Relaxed crystal structures

SrZrF6 (P42/m), relaxed in r2SCAN:
{"group": "P4_2/m", "cell": {"a": 5.225, "c": 8.889}, "sites": [["Sr", "2e", 0, 0, 0.25], ["Zr", "2b", 0.5, 0.5, 0], ["F", "4j", 0.2333, 0.2125, 0], ["F", "8k", 0.2899, 0.6892, 0.1528]]}

SrZrF6 (P42/m), relaxed in r2SCAN:
{"group": "P4_2/m", "cell": {"a": 5.374, "c": 7.654}, "sites": [["Sr", "2b", 0.5, 0.5, 0], ["Zr", "2e", 0, 0, 0.25], ["F", "4j", 0.1766, 0.1319, 0], ["F", "8k", 0.2958, 0.2174, 0.3084]]}

SrZrF6 (Pmn21), relaxed in r2SCAN:
{"group": "Pmn2_1", "cell": {"a": 6.866, "b": 6.253, "c": 4.837}, "sites": [["Sr", "2a", 0, 0.6154, 0.44], ["Zr", "2a", 0, 0.0994, 0.0356], ["F", "2a", 0, 0.2594, 0.6768], ["F", "2a", 0, 0.7908, 0.9137], ["F", "4b", 0.1904, 0.9547, 0.332], ["F", "4b", 0.1791, 0.3526, 0.1493]]}

SrZrF6 (P21/m), relaxed in r2SCAN:
{"group": "P2_1/m", "cell": {"a": 6.286, "b": 6.859, "c": 4.876, "beta": 85.8}, "sites": [["Sr", "2e", 0.8647, 0.25, 0.4523], ["Zr", "2e", 0.372, 0.25, 0.038], ["F", "2e", 0.5044, 0.25, 0.6541], ["F", "2e", 0.0871, 0.25, 0.8702], ["F", "4f", 0.1995, 0.0673, 0.3157], ["F", "4f", 0.6314, 0.0691, 0.1382]]}
